Relaxed structures: P4/nmm ThOSe(001) on P-3m1 La2O2S(0001)

5 cells of ThOSe(001) on 6 of La2O2S(0001), with [100] along [11-20]; the film is strained by +4.2% and +0.3% in the plane and −2.1% along its normal. The learned potential PET-MAD placed the film on the substrate, for up to three pairs of terminations. DFT then relaxed up to 6 Å on each side of the interface, with the rest of the substrate held and the rest of the film rigid, and the same atoms of each slab alone.

The interface (36 La, 76 O, 18 S, 40 Se and 40 Th atoms), relaxed in r2SCAN+rVV10:
210
Lattice="4.0424 0 0 0 21.005 0 0 0 60.48" pbc="T T F"
O 4.037 2.33 6.593
O 2.016 5.831 6.593
O 4.037 9.332 6.593
O 2.016 12.833 6.593
O 4.037 16.334 6.593
O 2.016 19.834 6.593
La 2.015 1.164 7.161
La 4.036 4.665 7.161
La 2.015 8.166 7.161
La 4.036 11.666 7.161
La 2.015 15.167 7.161
La 4.036 18.668 7.161
S 4.037 0 9.128
S 2.016 3.501 9.128
S 4.037 7.002 9.128
S 2.016 10.503 9.128
S 4.037 14.004 9.128
S 2.016 17.505 9.128
La 4.035 2.331 11.086
La 2.014 5.832 11.086
La 4.035 9.332 11.086
La 2.014 12.833 11.086
La 4.035 16.334 11.086
La 2.014 19.835 11.086
O 2.021 1.167 11.718
O 0 4.668 11.718
O 2.021 8.169 11.718
O 0 11.669 11.718
O 2.021 15.17 11.718
O 0 18.671 11.718
O 0 2.334 13.498
O 2.021 5.835 13.498
O 0 9.336 13.498
O 2.021 12.836 13.498
O 0 16.337 13.498
O 2.021 19.838 13.498
La 2.021 1.167 14.132
La 0 4.668 14.132
La 2.021 8.169 14.132
La 0 11.669 14.132
La 2.021 15.17 14.132
La 0 18.671 14.132
S 0 0 16.074
S 2.021 3.501 16.074
S 0 7.002 16.074
S 2.021 10.502 16.074
S 0 14.003 16.074
S 2.021 17.504 16.074
La 0 2.334 18.015
La 2.021 5.835 18.015
La 0 9.336 18.015
La 2.021 12.836 18.015
La 0 16.337 18.015
La 2.021 19.838 18.015
O 2.021 1.167 18.649
O 0 4.668 18.649
O 2.021 8.169 18.649
O 0 11.669 18.649
O 2.021 15.17 18.649
O 0 18.671 18.649
O 0 2.334 20.429
O 2.021 5.835 20.429
O 0 9.336 20.429
O 2.021 12.836 20.429
O 0 16.337 20.429
O 2.021 19.838 20.429
La 0.001 11.673 21.049
La 2.02 1.165 21.084
La 0.001 4.668 21.073
La 2.023 8.171 21.053
La 2.023 15.172 21.062
La 0.001 18.666 21.08
S 2.021 10.491 22.928
S 0.011 6.992 22.989
S 0.004 14.009 22.956
S 2.031 17.512 23.034
S 4.035 0.013 23.096
S 2.02 3.496 23.074
La 4.014 9.36 24.86
La 2.055 12.795 24.854
La 2.072 5.91 24.969
La 4.031 16.27 24.963
La 2.034 19.815 25.048
La 4.01 2.383 25.075
O 1.941 8.261 25.447
O 0.083 11.656 25.357
O 1.937 15.065 25.472
O 0.13 4.776 25.584
O 0.137 18.57 25.594
O 1.855 1.173 25.72
Se 3.139 3.187 28.225
Se 3.192 7.367 28.223
Se 3.224 15.854 28.249
Se 3.1 20.03 28.231
Se 3.026 11.617 28.251
Th 1.137 1.109 29.413
Th 1.108 5.297 29.47
Th 1.123 9.495 29.497
Th 1.114 13.722 29.501
Th 1.116 17.927 29.469
O 3.139 1.108 30.721
O 3.144 5.29 30.728
O 3.135 9.493 30.723
O 3.137 13.726 30.73
O 3.144 17.93 30.733
O 1.123 3.204 30.753
O 1.132 7.403 30.775
O 1.083 11.608 30.791
O 1.145 15.817 30.779
O 1.106 20.017 30.755
Th 3.142 3.187 32.011
Th 3.144 7.389 32.034
Th 3.127 11.611 32.035
Th 3.148 15.833 32.034
Th 3.138 20.03 32.01
Se 1.12 1.107 33.209
Se 1.12 5.308 33.209
Se 1.12 9.509 33.209
Se 1.12 13.71 33.209
Se 1.12 17.911 33.209
Se 3.141 3.208 35.13
Se 3.141 7.409 35.13
Se 3.141 11.61 35.13
Se 3.141 15.811 35.13
Se 3.141 20.012 35.13
Th 1.12 1.107 36.326
Th 1.12 5.308 36.326
Th 1.12 9.509 36.326
Th 1.12 13.71 36.326
Th 1.12 17.911 36.326
O 3.141 1.107 37.606
O 1.12 3.207 37.628
O 3.141 5.308 37.606
O 1.12 7.408 37.628
O 3.141 9.509 37.606
O 1.12 11.609 37.628
O 3.141 13.71 37.606
O 1.12 15.81 37.628
O 3.141 17.911 37.606
O 1.12 20.011 37.628
Th 3.141 3.207 38.906
Th 3.141 7.408 38.906
Th 3.141 11.609 38.906
Th 3.141 15.81 38.906
Th 3.141 20.011 38.906
Se 1.12 1.107 40.103
Se 1.12 5.308 40.103
Se 1.12 9.509 40.103
Se 1.12 13.71 40.103
Se 1.12 17.911 40.103
Se 3.141 3.208 42.025
Se 3.141 7.409 42.025
Se 3.141 11.61 42.025
Se 3.141 15.811 42.025
Se 3.141 20.012 42.025
Th 1.12 1.107 43.22
Th 1.12 5.308 43.22
Th 1.12 9.509 43.22
Th 1.12 13.71 43.22
Th 1.12 17.911 43.22
O 3.141 1.107 44.5
O 1.12 3.207 44.522
O 3.141 5.308 44.5
O 1.12 7.408 44.522
O 3.141 9.509 44.5
O 1.12 11.609 44.522
O 3.141 13.71 44.5
O 1.12 15.81 44.522
O 3.141 17.911 44.5
O 1.12 20.011 44.522
Th 3.141 3.207 45.801
Th 3.141 7.408 45.801
Th 3.141 11.609 45.801
Th 3.141 15.81 45.801
Th 3.141 20.011 45.801
Se 1.12 1.107 46.997
Se 1.12 5.308 46.997
Se 1.12 9.509 46.997
Se 1.12 13.71 46.997
Se 1.12 17.911 46.997
Se 3.141 3.208 48.919
Se 3.141 7.409 48.919
Se 3.141 11.61 48.919
Se 3.141 15.811 48.919
Se 3.141 20.012 48.919
Th 1.121 1.108 50.093
Th 1.121 5.309 50.093
Th 1.121 9.51 50.093
Th 1.121 13.711 50.093
Th 1.121 17.912 50.093
O 3.142 1.106 51.36
O 1.123 3.208 51.384
O 3.142 5.307 51.36
O 1.123 7.409 51.384
O 3.142 9.508 51.36
O 1.123 11.61 51.384
O 3.142 13.709 51.36
O 1.123 15.811 51.384
O 3.142 17.91 51.36
O 1.123 20.012 51.384
Th 3.14 3.206 52.618
Th 3.14 7.407 52.618
Th 3.14 11.608 52.618
Th 3.14 15.809 52.618
Th 3.14 20.01 52.618
Se 1.115 1.111 53.867
Se 1.115 5.311 53.867
Se 1.115 9.512 53.867
Se 1.115 13.713 53.867
Se 1.115 17.915 53.867

The strained slab of P4/nmm ThOSe(001) alone (40 O, 40 Se and 40 Th atoms), relaxed in r2SCAN+rVV10:
120
Lattice="4.0424 0 0 0 21.005 0 0 0 40.32" pbc="T T F"
Se 3.159 3.204 7.301
Se 3.159 7.405 7.301
Se 3.159 11.606 7.301
Se 3.159 15.807 7.301
Se 3.159 20.008 7.301
Th 1.136 1.103 8.575
Th 1.136 5.304 8.575
Th 1.136 9.505 8.575
Th 1.136 13.706 8.575
Th 1.136 17.907 8.575
O 3.159 1.103 9.827
O 3.159 5.304 9.827
O 3.159 9.505 9.827
O 3.159 13.706 9.827
O 3.159 17.907 9.827
O 1.137 3.204 9.869
O 1.137 7.405 9.869
O 1.137 11.606 9.869
O 1.137 15.807 9.869
O 1.137 20.008 9.869
Th 3.158 3.204 11.124
Th 3.158 7.405 11.124
Th 3.158 11.606 11.124
Th 3.158 15.807 11.124
Th 3.158 20.008 11.124
Se 1.137 1.103 12.304
Se 1.137 5.304 12.304
Se 1.137 9.505 12.304
Se 1.137 13.706 12.304
Se 1.137 17.907 12.304
Se 3.158 3.203 14.225
Se 3.158 7.404 14.225
Se 3.158 11.605 14.225
Se 3.158 15.806 14.225
Se 3.158 20.007 14.225
Th 1.137 1.102 15.421
Th 1.137 5.303 15.421
Th 1.137 9.504 15.421
Th 1.137 13.706 15.421
Th 1.137 17.906 15.421
O 3.158 1.102 16.701
O 1.137 3.203 16.723
O 3.158 5.303 16.701
O 1.137 7.404 16.723
O 3.158 9.504 16.701
O 1.137 11.605 16.723
O 3.158 13.706 16.701
O 1.137 15.806 16.723
O 3.158 17.906 16.701
O 1.137 20.007 16.723
Th 3.158 3.203 18.002
Th 3.158 7.404 18.002
Th 3.158 11.605 18.002
Th 3.158 15.806 18.002
Th 3.158 20.007 18.002
Se 1.137 1.103 19.198
Se 1.137 5.304 19.198
Se 1.137 9.505 19.198
Se 1.137 13.706 19.198
Se 1.137 17.907 19.198
Se 3.158 3.203 21.12
Se 3.158 7.404 21.12
Se 3.158 11.605 21.12
Se 3.158 15.806 21.12
Se 3.158 20.007 21.12
Th 1.137 1.102 22.315
Th 1.137 5.303 22.315
Th 1.137 9.504 22.315
Th 1.137 13.706 22.315
Th 1.137 17.906 22.315
O 3.158 1.102 23.595
O 1.137 3.203 23.617
O 3.158 5.303 23.595
O 1.137 7.404 23.617
O 3.158 9.504 23.595
O 1.137 11.605 23.617
O 3.158 13.706 23.595
O 1.137 15.806 23.617
O 3.158 17.906 23.595
O 1.137 20.007 23.617
Th 3.158 3.203 24.896
Th 3.158 7.404 24.896
Th 3.158 11.605 24.896
Th 3.158 15.806 24.896
Th 3.158 20.007 24.896
Se 1.137 1.103 26.092
Se 1.137 5.304 26.092
Se 1.137 9.505 26.092
Se 1.137 13.706 26.092
Se 1.137 17.907 26.092
Se 3.158 3.203 28.014
Se 3.158 7.404 28.014
Se 3.158 11.605 28.014
Se 3.158 15.806 28.014
Se 3.158 20.007 28.014
Th 1.137 1.104 29.188
Th 1.137 5.305 29.188
Th 1.137 9.506 29.188
Th 1.137 13.707 29.188
Th 1.137 17.908 29.188
O 3.159 1.101 30.455
O 1.14 3.204 30.479
O 3.159 5.303 30.455
O 1.14 7.405 30.479
O 3.159 9.504 30.455
O 1.14 11.606 30.479
O 3.159 13.704 30.455
O 1.14 15.807 30.479
O 3.159 17.905 30.455
O 1.14 20.008 30.479
Th 3.157 3.201 31.713
Th 3.157 7.402 31.713
Th 3.157 11.603 31.713
Th 3.157 15.804 31.713
Th 3.157 20.005 31.713
Se 1.132 1.106 32.962
Se 1.132 5.307 32.962
Se 1.132 9.508 32.962
Se 1.132 13.709 32.962
Se 1.132 17.91 32.962
